Orthorhombic Mg3WAs3 from first principles

Mg3WAs3 was modelled from Mg3WN3 (Cmcm; itself a constructed crystal) by replacing N by As.

Method
Our DFT code relaxed the cell in r2SCAN, with our DFT code's soft PAW datasets, plane waves to 500 eV, Gaussian smearing of 0.1 eV. A copy was also relaxed with the hybrid HSE06 (our DFT code), PBEsol (our DFT code) and the machine-learned potential PET-MAD-S 1.6.

Computing times, on virtual CPUs of a shared AMD EPYC server
Method | k-points | One run
r2SCAN (our DFT code) | 5×5×7 | 1.7 min on 1 CPU
r2SCAN (VASP) | 5×5×7 | not given
PBEsol (our DFT code) | 5×5×7 | 64 s on 1 CPU
r2SCAN+rVV10 (VASP) | 5×5×7 | not given
OFR2 (VASP) | 5×5×7 | not given
HSE06 (our DFT code) | 5×5×7 | 73 s on 12 CPUs
HSE12s (our DFT code) | 5×5×7 | 78 s on 12 CPUs
PET-MAD-S 1.6 | n/a | under 1 s on 1 CPU
One run is the wall time to compute the 14-atom cell from scratch, at fixed geometry with those k-points, plus any analysis of its bands, orbitals and charges, which differs between methods.

A machine-learned potential finds that this structure, once disturbed, distorts and gains at least 115 meV per atom. HSE06 tends to make a metal's bands too wide and its moments too large, so a GGA is often nearer to measurement. The density of states is a broadened average over interpolated bands, and can be 20% or more from the value at the Fermi level itself.

Structure
Orthorhombic, Cmcm (No. 63), with a = 9.994 Å, b = 10.733 Å, c = 5.213 Å
As 4c (0, 0.1634, 1/4), 8g (0.234, 0.3558, 1/4)
Mg 4c (0, 0.0935, 3/4), 8g (0.297, 0.1108, 1/4)
W 4c (0, 0.4164, 1/4)

Properties
Method | Formation energy (eV/atom) | Volume per atom (Å³) | Density of states within 0.4 eV of E_F (states/eV per atom) | Highest phonon at Γ (cm⁻¹)
r2SCAN | −0.109 | 19.97 | 0.35 | 311
HSE06 | −0.069 | 19.89 | 0.26 | n/a
PBEsol | −0.049 | 19.59 | 0.41 | 309
PET-MAD-S 1.6 | −0.052 | 20.27 | n/a | 323

It has no band gap in r2SCAN, and the states at the Fermi level are mainly As p and W d. It has none in HSE06 or HSE12s either.

Stability
At 0 K, r2SCAN finds it unstable, with imaginary vibration at the zone centre (down to 78i cm⁻¹).